Relaxed surfaces of NaCN2H (Pbcm)

Miller indices refer to the conventional cell with roughly a = 3.5 Å, b = 10.4 Å, c = 6.5 Å. A slab's termination, or an adsorbate's site, needn't be the most stable one. Unless it was free, the lattice is the bulk crystal's, which may come from another functional.

A (010) slab (8 C, 8 H, 16 N and 8 Na atoms), relaxed in r2SCAN:
40
Lattice="3.4608 0 0 0 6.4241 0 0 0 37.4125" pbc="T T F"
H 0.621 1.606 7.033
N 1.385 1.606 7.697
C 1.053 1.606 8.894
N 0.883 1.606 10.094
Na 2.621 0.096 10.938
Na 2.621 3.116 10.938
N 0.975 4.818 11.739
H 0.542 1.606 12.628
N 3.007 1.606 12.844
C 0.681 4.818 12.896
C 2.772 1.606 14.089
N 0.455 4.818 14.147
H 2.917 4.818 14.349
N 2.459 1.606 15.239
Na 0.817 3.218 16.108
Na 0.817 6.418 16.108
N 2.471 4.818 17.017
H 2.892 1.606 17.803
N 0.431 1.606 18
C 2.788 4.818 18.166
C 0.673 1.606 19.246
N 3.03 4.818 19.412
H 0.569 4.818 19.61
N 0.99 1.606 20.396
Na 2.643 0.006 21.305
Na 2.643 3.206 21.305
N 1.002 4.818 22.174
H 0.544 1.606 23.063
N 3.006 1.606 23.265
C 0.688 4.818 23.324
C 2.78 1.606 24.516
N 0.454 4.818 24.569
H 2.919 4.818 24.784
N 2.485 1.606 25.673
Na 0.84 3.308 26.474
Na 0.84 6.328 26.474
N 2.577 4.818 27.318
C 2.408 4.818 28.519
N 2.076 4.818 29.716
H 2.84 4.818 30.38
